Relaxed point defects in OsAsP (Pmn21)

Each is one defect in a periodic cell, named by the atoms that it adds and removes. Nearby atoms may have rearranged, and its site needn't be the most stable one. Unless it was free, the lattice is the bulk crystal's, which may come from another functional.

As in place of one Os atom (As43Os41P42, charge +4, atomic moments summing to 0.8 μB), relaxed in r2SCAN:
126
Lattice="-2.9886 5.2703 -12.1095 -5.9772 -10.5406 -6.0547 -8.9658 10.5406 0" pbc="T T T"
P -16.19 4.835 -17.3
As -14.928 2.163 -15.881
As -11.94 2.161 -15.879
As -14.897 7.443 -15.881
As -8.969 -3.073 -15.713
Os -16.439 4.079 -15.17
Os -10.455 -1.226 -15.129
Os -7.463 -1.237 -15.139
Os -13.438 4.033 -15.131
Os -10.45 4.035 -15.139
P -8.966 -4.881 -14.258
P -11.961 0.408 -14.293
P -8.959 0.412 -14.298
P -5.966 0.404 -14.295
P -14.919 5.683 -14.301
P -11.942 5.673 -14.305
P -8.969 5.671 -14.309
As -16.425 3.089 -12.856
As -13.436 3.097 -12.854
As -10.456 3.1 -12.859
As -7.482 3.092 -12.864
As -4.479 3.07 -12.887
As -13.438 8.377 -12.855
As -10.472 8.374 -12.861
As -7.534 8.394 -12.861
As -10.463 -2.158 -12.834
As -7.45 -2.162 -12.842
Os -8.957 -4.036 -12.1
Os -14.945 1.221 -12.127
Os -11.955 1.228 -12.107
Os -8.965 1.228 -12.108
Os -5.975 1.229 -12.108
Os -14.933 6.498 -12.105
Os -11.949 6.496 -12.112
Os -8.961 6.497 -12.114
Os -5.999 6.502 -12.114
Os -11.951 11.784 -12.108
Os -8.964 11.777 -12.111
P -7.468 -5.66 -11.288
P -13.436 -0.407 -11.288
P -10.457 -0.398 -11.268
P -7.471 -0.402 -11.272
P -7.529 4.845 -11.265
P -13.436 4.872 -11.278
P -10.468 4.865 -11.278
P -13.446 10.14 -11.274
P -10.462 10.139 -11.278
P -7.484 10.147 -11.272
P -4.743 4.758 -11.234
As -14.94 2.219 -9.892
As -8.951 -3.094 -9.823
As -5.963 -3.102 -9.823
As -5.985 2.145 -9.813
As -11.928 2.166 -9.83
As -8.96 2.162 -9.822
As -11.95 7.443 -9.836
As -8.966 7.44 -9.831
As -5.996 7.445 -9.82
As -11.946 12.714 -9.836
Os -7.463 -6.509 -9.081
Os -13.441 -1.211 -9.073
Os -10.451 -1.232 -9.082
Os -7.459 -1.229 -9.083
Os -4.469 -1.226 -9.085
Os -13.444 4.019 -9.067
Os -7.462 4.038 -9.075
Os -10.444 4.051 -9.088
Os -4.474 4.06 -9.104
Os -10.452 9.312 -9.09
Os -7.466 9.321 -9.085
P -14.961 0.393 -8.475
P -8.976 -4.854 -8.264
P -11.939 5.685 -8.263
P -8.959 5.685 -8.251
P -11.947 10.948 -8.259
P -8.971 10.943 -8.256
P -5.966 -4.867 -8.249
P -11.914 0.412 -8.245
P -8.949 0.401 -8.244
P -5.965 0.393 -8.237
P -5.987 5.683 -8.241
As -7.666 -7.329 -6.818
As -10.431 -2.182 -6.803
As -7.451 -2.172 -6.803
As -4.468 -2.174 -6.806
As -13.248 3.119 -6.817
As -10.389 3.131 -6.805
As -7.451 3.1 -6.795
As -4.48 3.095 -6.791
As -10.452 8.361 -6.815
As -7.464 8.373 -6.805
As -6.186 -9.344 -6.112
Os -8.956 -4.058 -6.06
Os -5.967 -4.054 -6.056
Os -11.857 1.234 -6.054
Os -8.944 1.225 -6.051
Os -5.966 1.227 -6.055
Os -2.986 1.229 -6.065
Os -11.948 6.482 -6.062
Os -8.953 6.507 -6.054
Os -5.969 6.503 -6.051
P -4.484 -5.672 -5.214
P -7.452 -5.641 -5.183
P -10.392 -0.435 -5.208
P -7.455 -0.409 -5.219
P -4.481 -0.41 -5.226
P -10.435 4.877 -5.213
P -7.465 4.87 -5.219
P -4.485 4.875 -5.22
P -10.473 10.123 -5.246
As -5.971 -3.102 -3.774
As -3 -3.117 -3.784
As -8.949 2.169 -3.769
As -5.977 2.166 -3.772
As -3.001 2.17 -3.786
As -8.957 7.434 -3.777
As -5.964 7.44 -3.772
Os -4.473 -1.233 -3.034
Os -7.465 4.046 -3.03
Os -4.481 4.047 -3.035
Os -10.449 4.054 -3.024
Os -10.468 9.311 -3.037
P -3.017 0.41 -2.21
P -8.955 5.677 -2.193
P -5.983 5.68 -2.196
As -7.468 8.372 -0.752

P in place of one As atom (As41Os42P43, charge -2), loosely relaxed in r2SCAN:
126
Lattice="-2.9886 5.2703 -12.1095 -5.9772 -10.5406 -6.0547 -8.9658 10.5406 0" pbc="T T T"
P -16.435 4.893 -17.315
P -8.999 -3.092 -15.89
As -14.948 2.178 -15.881
As -11.959 2.17 -15.884
As -14.945 7.548 -15.865
Os -10.504 -1.26 -15.158
Os -7.715 -1.284 -15.165
Os -13.448 4.045 -15.141
Os -10.454 4.033 -15.143
Os -16.439 4.058 -15.139
P -8.983 -4.81 -14.372
P -5.986 0.259 -14.349
P -11.963 0.398 -14.313
P -9.013 0.415 -14.317
P -14.943 5.727 -14.348
P -11.943 5.667 -14.308
P -8.956 5.659 -14.313
As -10.471 -2.181 -12.869
As -7.504 -2.175 -12.894
As -16.437 3.109 -12.86
As -13.454 3.104 -12.859
As -10.457 3.096 -12.858
As -7.458 3.073 -12.867
As -4.477 3.08 -12.859
As -13.397 8.372 -12.88
As -10.432 8.363 -12.859
Os -8.972 -4.045 -12.126
Os -14.949 1.225 -12.109
Os -11.962 1.231 -12.112
Os -8.978 1.227 -12.118
Os -5.97 1.189 -12.127
Os -14.934 6.517 -12.134
Os -11.933 6.483 -12.107
Os -8.954 6.484 -12.113
Os -5.98 6.484 -12.114
Os -11.93 11.781 -12.107
Os -8.954 11.776 -12.108
P -7.466 -5.661 -11.29
P -13.452 -0.4 -11.274
P -10.469 -0.408 -11.288
P -7.477 -0.416 -11.298
P -7.467 4.847 -11.286
P -13.452 4.875 -11.284
P -10.455 4.858 -11.276
P -4.486 4.858 -11.276
P -13.431 10.13 -11.287
P -10.45 10.136 -11.278
P -7.474 10.137 -11.279
As -5.97 2.156 -9.856
As -8.966 -3.106 -9.842
As -5.972 -3.099 -9.849
As -14.95 2.162 -9.821
As -11.956 2.167 -9.827
As -8.963 2.16 -9.835
As -11.948 7.424 -9.822
As -8.958 7.43 -9.831
As -5.973 7.424 -9.834
As -11.947 12.713 -9.826
Os -7.466 -6.496 -9.091
Os -13.444 -1.215 -9.077
Os -10.456 -1.23 -9.09
Os -7.469 -1.235 -9.099
Os -4.476 -1.238 -9.09
Os -13.452 4.038 -9.087
Os -10.458 4.034 -9.08
Os -7.471 4.028 -9.088
Os -4.481 4.032 -9.089
Os -10.465 9.303 -9.083
Os -7.493 9.311 -9.087
P -8.967 -4.864 -8.257
P -5.981 -4.861 -8.263
P -8.964 0.4 -8.258
P -5.974 0.397 -8.263
P -8.962 5.668 -8.253
P -5.98 5.662 -8.253
P -11.954 10.941 -8.253
P -8.974 10.944 -8.252
P -14.949 0.401 -8.232
P -11.953 0.412 -8.236
P -11.956 5.657 -8.236
As -7.472 -7.444 -6.804
As -10.455 -2.161 -6.802
As -7.463 -2.175 -6.815
As -4.466 -2.192 -6.804
As -13.458 3.1 -6.799
As -10.443 3.098 -6.795
As -7.46 3.089 -6.803
As -4.475 3.093 -6.807
As -10.461 8.348 -6.798
As -7.465 8.369 -6.803
Os -8.966 -4.038 -6.061
Os -5.984 -4.038 -6.071
Os -11.952 1.25 -6.053
Os -8.95 1.211 -6.064
Os -5.966 1.211 -6.065
Os -2.984 1.22 -6.057
Os -8.942 6.503 -6.063
Os -5.97 6.491 -6.059
Os -5.991 -9.299 -6.01
Os -11.952 6.465 -6.034
P -7.487 -5.679 -5.233
P -4.529 -5.701 -5.21
P -10.466 -0.39 -5.219
P -7.467 -0.415 -5.23
P -4.476 -0.421 -5.227
P -10.413 4.85 -5.201
P -7.45 4.862 -5.221
P -4.472 4.861 -5.23
P -10.463 10.122 -5.221
As -5.986 -3.106 -3.783
As -8.933 2.144 -3.778
As -5.976 2.158 -3.777
As -2.989 2.162 -3.775
As -8.946 7.445 -3.775
As -5.973 7.443 -3.773
As -2.985 -3.169 -3.739
Os -4.474 -1.25 -3.033
Os -10.24 4.033 -3.032
Os -7.409 4.044 -3.027
Os -4.458 4.038 -3.033
Os -10.454 9.298 -3.026
P -2.986 0.39 -2.2
P -8.915 5.702 -2.195
P -5.963 5.678 -2.196
As -4.47 3.092 -0.751
As -7.46 8.387 -0.733

P in place of one As atom (As41Os42P43, charge -3, atomic moments summing to 0.8 μB), relaxed in r2SCAN:
126
Lattice="-2.9886 5.2703 -12.1095 -5.9772 -10.5406 -6.0547 -8.9658 10.5406 0" pbc="T T T"
P -16.436 4.893 -17.318
P -8.998 -3.093 -15.893
As -14.95 2.179 -15.882
As -11.965 2.17 -15.881
As -14.945 7.548 -15.866
Os -10.502 -1.261 -15.157
Os -7.711 -1.285 -15.167
Os -13.455 4.047 -15.139
Os -10.458 4.032 -15.142
Os -16.438 4.061 -15.141
P -8.984 -4.811 -14.374
P -5.988 0.258 -14.344
P -11.963 0.397 -14.312
P -9.01 0.413 -14.32
P -14.948 5.729 -14.346
P -11.947 5.668 -14.308
P -8.957 5.659 -14.316
As -10.477 -2.182 -12.87
As -7.511 -2.178 -12.894
As -16.437 3.108 -12.862
As -13.46 3.103 -12.857
As -10.458 3.096 -12.86
As -7.461 3.071 -12.869
As -4.485 3.078 -12.858
As -13.403 8.37 -12.877
As -10.433 8.362 -12.858
Os -8.978 -4.048 -12.127
Os -14.957 1.223 -12.11
Os -11.962 1.23 -12.113
Os -8.979 1.226 -12.12
Os -5.983 1.188 -12.119
Os -14.947 6.517 -12.133
Os -11.936 6.481 -12.106
Os -8.953 6.481 -12.115
Os -5.988 6.484 -12.11
Os -11.934 11.78 -12.108
Os -8.956 11.775 -12.109
P -7.474 -5.662 -11.291
P -13.457 -0.402 -11.276
P -10.47 -0.41 -11.29
P -7.486 -0.419 -11.296
P -7.472 4.844 -11.286
P -13.459 4.873 -11.284
P -10.455 4.856 -11.278
P -4.491 4.854 -11.276
P -13.438 10.126 -11.285
P -10.453 10.134 -11.279
P -7.484 10.135 -11.277
As -8.967 -3.105 -9.842
As -5.979 -3.098 -9.847
As -14.955 2.163 -9.822
As -11.953 2.166 -9.828
As -8.963 2.159 -9.836
As -5.976 2.155 -9.85
As -11.945 7.422 -9.821
As -8.958 7.43 -9.832
As -5.975 7.424 -9.829
As -11.947 12.711 -9.825
Os -7.473 -6.495 -9.09
Os -13.448 -1.213 -9.079
Os -10.452 -1.229 -9.091
Os -7.478 -1.233 -9.095
Os -4.475 -1.239 -9.088
Os -13.455 4.037 -9.088
Os -10.449 4.034 -9.082
Os -7.478 4.029 -9.087
Os -4.481 4.031 -9.088
Os -10.456 9.304 -9.084
Os -7.498 9.311 -9.084
P -8.97 -4.862 -8.257
P -5.986 -4.859 -8.265
P -8.969 0.402 -8.257
P -5.977 0.397 -8.263
P -8.965 5.67 -8.252
P -5.984 5.662 -8.253
P -11.95 10.939 -8.254
P -8.975 10.946 -8.253
P -14.956 0.403 -8.237
P -11.952 0.413 -8.239
P -11.955 5.655 -8.239
As -7.479 -7.445 -6.804
As -10.459 -2.161 -6.804
As -7.475 -2.175 -6.812
As -4.469 -2.195 -6.803
As -13.458 3.1 -6.8
As -10.442 3.098 -6.796
As -7.464 3.089 -6.802
As -4.472 3.091 -6.807
As -10.467 8.346 -6.799
As -7.476 8.368 -6.8
Os -8.98 -4.04 -6.058
Os -5.998 -4.038 -6.071
Os -11.948 1.249 -6.054
Os -8.954 1.211 -6.06
Os -5.969 1.212 -6.065
Os -2.979 1.219 -6.057
Os -8.955 6.501 -6.061
Os -5.979 6.49 -6.058
Os -5.997 -9.302 -6.012
Os -11.951 6.46 -6.034
P -7.499 -5.682 -5.233
P -4.536 -5.702 -5.213
P -10.47 -0.392 -5.22
P -7.471 -0.417 -5.229
P -4.475 -0.422 -5.23
P -10.418 4.846 -5.198
P -7.458 4.86 -5.219
P -4.477 4.859 -5.231
P -10.466 10.12 -5.222
As -5.988 -3.107 -3.785
As -8.938 2.145 -3.774
As -5.977 2.158 -3.778
As -2.987 2.161 -3.775
As -8.95 7.445 -3.774
As -5.971 7.444 -3.774
As -2.986 -3.171 -3.739
Os -4.473 -1.25 -3.034
Os -10.243 4.031 -3.029
Os -7.411 4.044 -3.025
Os -4.453 4.038 -3.033
Os -10.462 9.295 -3.026
P -2.99 0.39 -2.199
P -8.92 5.702 -2.195
P -5.964 5.679 -2.199
As -4.473 3.092 -0.752
As -7.463 8.388 -0.737

P in place of one As atom (As41Os42P43, charge -4), relaxed in r2SCAN:
126
Lattice="-2.9886 5.2703 -12.1095 -5.9772 -10.5406 -6.0547 -8.9658 10.5406 0" pbc="T T T"
P -16.397 4.866 -17.315
P -8.94 -3.095 -15.915
As -14.952 2.177 -15.88
As -11.965 2.158 -15.885
As -14.928 7.548 -15.865
Os -10.506 -1.28 -15.175
Os -7.7 -1.271 -15.162
Os -16.429 4.047 -15.134
Os -13.448 4.039 -15.137
Os -10.472 4.03 -15.145
P -8.975 -4.804 -14.379
P -5.985 0.275 -14.347
P -11.963 0.381 -14.319
P -9.024 0.404 -14.324
P -14.945 5.726 -14.347
P -11.957 5.67 -14.309
P -8.986 5.659 -14.312
As -10.481 -2.19 -12.888
As -7.51 -2.172 -12.893
As -16.445 3.113 -12.853
As -13.46 3.101 -12.858
As -10.474 3.091 -12.86
As -7.486 3.067 -12.872
As -13.402 8.381 -12.878
As -10.436 8.372 -12.859
As -4.489 3.146 -12.824
Os -8.985 -4.043 -12.128
Os -14.955 1.227 -12.105
Os -11.967 1.221 -12.115
Os -8.998 1.216 -12.122
Os -5.985 1.208 -12.12
Os -14.947 6.522 -12.133
Os -11.968 6.485 -12.108
Os -9.023 6.475 -12.112
Os -6.198 6.492 -12.115
Os -11.944 11.801 -12.108
Os -8.964 11.78 -12.11
P -7.478 -5.663 -11.277
P -13.459 -0.403 -11.276
P -10.476 -0.422 -11.297
P -7.484 -0.409 -11.299
P -7.525 4.82 -11.29
P -13.465 4.875 -11.285
P -10.48 4.854 -11.279
P -4.495 4.986 -11.304
P -13.442 10.144 -11.288
P -10.469 10.149 -11.282
P -7.497 10.136 -11.282
As -5.976 2.179 -9.856
As -6.015 7.422 -9.855
As -8.968 -3.108 -9.841
As -5.982 -3.099 -9.845
As -14.946 2.165 -9.814
As -11.958 2.165 -9.826
As -8.975 2.157 -9.834
As -11.958 7.433 -9.825
As -8.985 7.437 -9.836
As -11.963 12.734 -9.829
Os -7.474 -6.508 -9.092
Os -13.433 -1.219 -9.086
Os -10.452 -1.234 -9.094
Os -7.472 -1.228 -9.099
Os -4.485 -1.231 -9.088
Os -10.466 4.036 -9.081
Os -7.495 4.02 -9.085
Os -13.444 4.051 -9.087
Os -4.489 4.068 -9.093
Os -10.477 9.32 -9.082
Os -7.517 9.32 -9.084
P -8.967 -4.873 -8.254
P -5.99 -4.871 -8.259
P -8.966 0.401 -8.254
P -5.979 0.408 -8.266
P -8.976 5.675 -8.255
P -6.001 5.67 -8.262
P -11.965 10.955 -8.256
P -8.981 10.951 -8.251
P -14.914 0.42 -8.212
P -11.938 0.409 -8.232
P -11.958 5.668 -8.236
As -7.486 -7.541 -6.785
As -10.453 -2.168 -6.802
As -7.476 -2.182 -6.815
As -4.482 -2.191 -6.804
As -13.435 3.117 -6.797
As -10.456 3.104 -6.794
As -7.472 3.096 -6.801
As -4.484 3.105 -6.826
As -10.476 8.367 -6.791
As -7.482 8.373 -6.807
Os -8.979 -4.048 -6.061
Os -5.998 -4.043 -6.072
Os -11.901 1.238 -6.052
Os -8.936 1.212 -6.06
Os -5.972 1.217 -6.066
Os -2.991 1.227 -6.056
Os -8.96 6.515 -6.062
Os -5.987 6.496 -6.065
Os -5.791 -9.289 -6.011
Os -11.952 6.485 -6.032
P -7.502 -5.732 -5.27
P -4.526 -5.691 -5.211
P -10.457 -0.397 -5.22
P -7.472 -0.418 -5.233
P -4.487 -0.417 -5.23
P -10.421 4.86 -5.2
P -7.467 4.87 -5.221
P -4.484 4.864 -5.238
P -10.474 10.14 -5.206
As -6.001 -3.113 -3.785
As -8.94 2.154 -3.776
As -5.992 2.168 -3.776
As -3.009 2.165 -3.769
As -5.977 7.448 -3.778
As -8.964 7.47 -3.77
As -2.986 -3.146 -3.734
Os -4.501 -1.257 -3.04
Os -10.242 4.044 -3.03
Os -7.421 4.063 -3.028
Os -4.472 4.055 -3.04
Os -10.466 9.33 -3.005
P -3.044 0.406 -2.178
P -8.931 5.721 -2.197
P -5.972 5.688 -2.2
As -4.502 3.111 -0.757
As -7.457 8.387 -0.739
